Relaxed structures: Pm-3m HoRh(110) on Fm-3m KBr(100)

4 cells of HoRh(110) on 3 of KBr(100), with [001] along [001]; the film is strained by +2.9% and −3.0% in the plane and +0.2% along its normal. The learned potential PET-MAD placed the film on the substrate, for up to three pairs of terminations. DFT then relaxed up to 6 Å on each side of the interface, with the rest of the substrate held and the rest of the film rigid, and the same atoms of each slab alone.

The interface (18 Br, 20 Ho, 18 K and 20 Rh atoms), relaxed in r2SCAN+rVV10:
76
Lattice="4.6282 4.6282 0 -9.2563 4.6282 0 0 0 43.2" pbc="T T F"
K -2.313 2.314 6.983
Br -4.628 4.626 6.967
Br 0 4.626 6.967
K -6.941 6.942 6.983
K -2.313 6.942 6.983
Br -4.628 9.254 6.967
Br -2.319 2.313 10.248
Br 2.309 2.313 10.248
K -9.245 4.636 10.237
K -4.617 4.636 10.237
K 0.012 4.636 10.237
Br -2.319 6.941 10.248
Br 0 0 13.518
K -2.314 2.314 13.518
K 2.314 2.314 13.518
Br -4.628 4.628 13.518
Br 0 4.628 13.518
K -2.314 6.942 13.518
K 0 0 16.791
Br -2.314 2.314 16.791
Br 2.314 2.314 16.791
K -4.628 4.628 16.791
K 0 4.628 16.791
Br -2.314 6.942 16.791
K -2.34 2.326 20.003
Br -0.053 0.038 20.059
Br -4.622 4.611 20.064
Br -0.018 4.633 20.073
K -6.927 6.913 20.087
K -2.368 6.985 20.118
K 0.015 4.589 23.242
K -0.169 0.139 23.339
Br -2.374 2.35 23.297
K -4.57 4.555 23.365
Br -6.827 6.797 23.384
Br -2.531 7.145 23.418
Ho -2.413 2.384 26.332
Ho -6.071 6.044 26.417
Ho -3.413 8.01 26.442
Rh 0.42 1.808 26.696
Rh -5.269 2.995 26.703
Rh 2.788 4.18 26.692
Ho -0.129 4.727 26.727
Rh -3.022 5.236 26.7
Rh -7.057 4.713 28.832
Rh -4.743 7.027 28.832
Ho -0.675 0.645 28.878
Ho 1.631 2.97 28.95
Rh -1.286 3.539 28.898
Ho -4.181 4.152 28.879
Rh 1.056 5.887 28.898
Ho -1.863 6.46 28.961
Rh 0.464 1.821 31.284
Ho -2.429 2.399 31.284
Rh -5.322 2.978 31.284
Rh 2.778 4.135 31.284
Ho -0.115 4.713 31.284
Rh -3.007 5.292 31.284
Ho -5.9 5.87 31.284
Ho -3.586 8.184 31.284
Ho -0.691 0.664 33.7
Ho 1.623 2.978 33.7
Ho -4.162 4.135 33.7
Ho -1.848 6.449 33.7
Rh -1.27 3.555 33.782
Rh -7.055 4.712 33.782
Rh 1.044 5.869 33.782
Rh -4.741 7.026 33.782
Rh 0.468 1.818 35.941
Rh -5.317 2.975 35.941
Rh 2.782 4.132 35.941
Rh -3.003 5.289 35.941
Ho -2.427 2.401 36.163
Ho -0.113 4.715 36.163
Ho -5.898 5.872 36.163
Ho -3.584 8.186 36.163

The strained slab of Pm-3m HoRh(110) alone (20 Ho and 20 Rh atoms), relaxed in r2SCAN+rVV10:
40
Lattice="4.6282 4.6282 0 -9.2563 4.6282 0 0 0 23.04" pbc="T T F"
Ho -2.431 2.409 6.737
Ho -0.117 4.723 6.737
Ho -5.902 5.88 6.737
Ho -3.588 8.194 6.737
Rh 0.462 1.827 6.938
Rh -5.323 2.984 6.938
Rh 2.776 4.142 6.938
Rh -3.009 5.298 6.938
Ho -0.697 0.672 9.144
Ho 1.617 2.986 9.144
Rh -1.275 3.564 9.08
Ho -4.168 4.143 9.144
Rh -7.06 4.721 9.08
Rh 1.039 5.878 9.08
Ho -1.854 6.457 9.144
Rh -4.746 7.035 9.08
Rh 0.46 1.829 11.518
Ho -2.433 2.408 11.518
Rh -5.325 2.986 11.518
Rh 2.774 4.143 11.518
Ho -0.118 4.722 11.518
Rh -3.011 5.3 11.518
Ho -5.904 5.879 11.518
Ho -3.589 8.193 11.518
Ho -0.695 0.672 13.934
Ho 1.619 2.986 13.934
Ho -4.166 4.144 13.934
Ho -1.852 6.457 13.934
Rh -1.274 3.563 14.016
Rh -7.059 4.72 14.016
Rh 1.04 5.877 14.016
Rh -4.745 7.034 14.016
Rh 0.464 1.826 16.176
Rh -5.321 2.983 16.176
Rh 2.778 4.14 16.176
Rh -3.007 5.297 16.176
Ho -2.431 2.409 16.397
Ho -0.117 4.724 16.397
Ho -5.902 5.881 16.397
Ho -3.588 8.195 16.397
